Relaxed surfaces of PdMn4 (I4/m)

Miller indices refer to the conventional cell with roughly a = 6.1 Å, c = 3.9 Å. A slab's termination, or an adsorbate's site, needn't be the most stable one. Unless it was free, the lattice is the bulk crystal's, which may come from another functional.

A (101) slab (32 Mn and 8 Pd atoms), relaxed in r2SCAN:
40
Lattice="4.8386 0 0 1.5489 9.6857 0 0 0 26.2209" pbc="T T F"
Mn 4.769 2.556 7.188
Mn 5.543 7.399 7.188
Mn 2.379 1.124 7.813
Mn 3.154 5.967 7.813
Pd 4.846 0.073 8.391
Pd 5.621 4.915 8.391
Mn 3.237 3.614 9.048
Mn 4.012 8.457 9.048
Mn 0.942 2.516 9.693
Mn 1.716 7.359 9.693
Mn 3.391 1.232 10.275
Mn 4.165 6.075 10.275
Mn 1.042 0.107 10.916
Mn 1.817 4.95 10.916
Pd 4.295 3.729 11.55
Pd 5.07 8.571 11.55
Mn 1.931 2.521 12.157
Mn 2.705 7.364 12.157
Mn 4.442 1.381 12.821
Mn 5.216 6.224 12.821
Mn 2.047 0.136 13.4
Mn 2.821 4.979 13.4
Mn 5.333 3.839 14.064
Mn 6.107 8.682 14.064
Pd 2.968 2.631 14.671
Pd 3.742 7.474 14.671
Mn 0.608 1.41 15.305
Mn 1.382 6.253 15.305
Mn 3.098 0.285 15.945
Mn 3.872 5.128 15.945
Mn 1.483 3.844 16.528
Mn 2.257 8.687 16.528
Mn 4.026 2.746 17.173
Mn 4.8 7.589 17.173
Pd 1.643 1.445 17.829
Pd 2.417 6.287 17.829
Mn 4.11 0.393 18.408
Mn 4.884 5.236 18.408
Mn 2.494 3.804 19.033
Mn 3.269 8.647 19.033
